Relaxed structures: Hf3Si2 on CdSe(10-10)

The contact is strained to fit the semiconductor's face, in one or more orientations, and the learned potential PET-MAD chose the terminations. DFT then relaxed each cell, with the semiconductor's middle held.

A periodic cell with two interfaces (Cd37Hf44Se44Si24), relaxed in r2SCAN:
149
Lattice="0 7.0889 0 -13.0384 0 0 -6.5589 0.1682 38.2286" pbc="T T T"
Se -13.038 0.879 0.627
Se -8.692 0.879 0.627
Se -4.346 0.879 0.627
Cd -13.038 3.544 0.627
Cd -8.692 3.544 0.627
Cd -4.346 3.544 0.627
Se -13.038 4.424 3.136
Se -8.692 4.424 3.136
Se -4.346 4.424 3.136
Cd -13.038 7.088 3.136
Cd -8.692 7.088 3.136
Cd -4.346 7.088 3.136
Se -10.865 0.879 4.391
Se -6.519 0.879 4.391
Se -2.173 0.879 4.391
Cd -10.865 3.544 4.391
Cd -6.519 3.544 4.391
Cd -2.173 3.544 4.391
Cd -10.861 7.051 6.849
Se -6.549 4.397 6.883
Se -2.195 4.395 6.876
Cd -6.418 7.064 6.895
Cd -2.219 7.06 6.87
Se -10.848 4.37 7
Cd -13.097 3.325 7.837
Se -8.683 0.783 8.076
Se -13.032 0.74 8.173
Se -4.288 0.902 8.187
Cd -8.625 3.427 8.165
Cd -4.365 3.535 8.394
Cd -4.434 5.776 9.836
Cd -12.314 6.843 10.538
Cd -9.377 0.317 10.621
Se -14.91 3.455 11.036
Se -8.507 3.848 10.979
Se -6.498 7.087 11.12
Se -11.978 2.849 12.029
Se -5.543 3.003 12.009
Se -2.439 6.644 11.967
Hf -14.229 1.729 12.943
Hf -7.786 1.737 12.899
Hf -13.343 5.149 12.878
Hf -6.902 5.218 12.911
Hf -10.995 0.483 13.035
Hf -4.61 0.623 13.005
Hf -3.502 4.239 12.957
Hf -10.042 4.254 13.014
Si -12.997 0.248 14.791
Si -6.523 0.281 14.821
Si -9.699 2.014 14.799
Si -3.201 2.053 14.771
Si -14.624 3.837 14.833
Si -8.14 3.826 14.85
Si -11.414 5.555 14.836
Si -4.908 5.593 14.774
Hf -15.459 6.474 14.847
Hf -12.189 2.899 14.866
Hf -5.687 2.921 14.85
Hf -8.941 6.45 14.913
Hf -3.586 4.123 16.646
Hf -11.052 0.583 16.681
Hf -4.524 0.578 16.656
Hf -14.302 1.718 16.667
Hf -7.775 1.724 16.712
Hf -10.111 4.115 16.696
Hf -13.36 5.277 16.701
Hf -6.814 5.267 16.693
Si -14.683 3.827 18.548
Si -12.996 0.287 18.558
Si -6.462 0.275 18.564
Si -9.73 2.02 18.568
Si -3.209 2.016 18.554
Hf -12.209 2.926 18.57
Hf -5.682 2.925 18.567
Si -8.156 3.829 18.552
Si -11.423 5.568 18.572
Si -4.89 5.557 18.561
Hf -15.465 6.47 18.555
Hf -8.948 6.471 18.559
Hf -11.051 0.591 20.446
Hf -7.782 1.726 20.449
Hf -10.096 4.121 20.413
Hf -3.574 4.115 20.433
Hf -13.372 5.263 20.438
Hf -6.833 5.263 20.428
Hf -4.518 0.573 20.451
Hf -14.309 1.729 20.456
Hf -8.942 6.471 22.24
Si -6.467 0.249 22.32
Si -12.992 0.268 22.324
Si -16.251 2.03 22.326
Si -9.74 2.052 22.32
Hf -12.197 2.934 22.257
Hf -5.675 2.918 22.255
Si -14.669 3.829 22.325
Si -8.149 3.839 22.281
Si -4.877 5.537 22.286
Si -11.392 5.564 22.261
Hf -15.454 6.459 22.252
Hf -11.038 0.537 24.133
Hf -4.511 0.479 24.125
Hf -14.326 1.754 24.138
Hf -7.783 1.8 24.1
Hf -10.092 4.294 24.247
Hf -6.81 5.088 24.206
Hf -13.294 5.18 24.174
Hf -16.586 4.263 24.26
Se -12.09 2.748 25.146
Se -5.523 2.681 25.13
Se -15.273 6.594 25.136
Se -8.743 6.672 25.088
Se -11.695 5.936 26.074
Se -5.178 5.862 26.099
Se -8.533 3.397 26.184
Se -15.246 3.148 26.345
Cd -8.029 5.587 27.801
Cd -6.414 0.719 28.048
Cd -13.23 2.359 28.118
Cd -17.22 2.516 28.097
Cd -13.02 0.137 29.629
Se -17.391 4.634 29.904
Se -13.086 4.558 29.858
Cd -17.281 0.249 30.066
Se -8.75 4.471 30.17
Cd -8.685 7.083 30.553
Se -10.947 1.001 31.315
Se -15.14 1.068 31.328
Cd -11.063 3.681 31.322
Cd -15.214 3.775 31.285
Cd -6.446 3.801 31.313
Se -6.465 1.101 31.396
Cd -15.251 0.168 33.837
Cd -10.905 0.168 33.837
Cd -6.559 0.168 33.837
Se -15.251 4.592 33.837
Se -10.905 4.592 33.837
Se -6.559 4.592 33.837
Se -17.424 1.048 35.092
Se -13.078 1.048 35.092
Se -8.732 1.048 35.092
Cd -17.424 3.712 35.092
Cd -13.078 3.712 35.092
Cd -8.732 3.712 35.092
Cd -17.424 0.168 37.601
Cd -13.078 0.168 37.601
Cd -8.732 0.168 37.601
Se -17.424 4.592 37.601
Se -13.078 4.592 37.601
Se -8.732 4.592 37.601
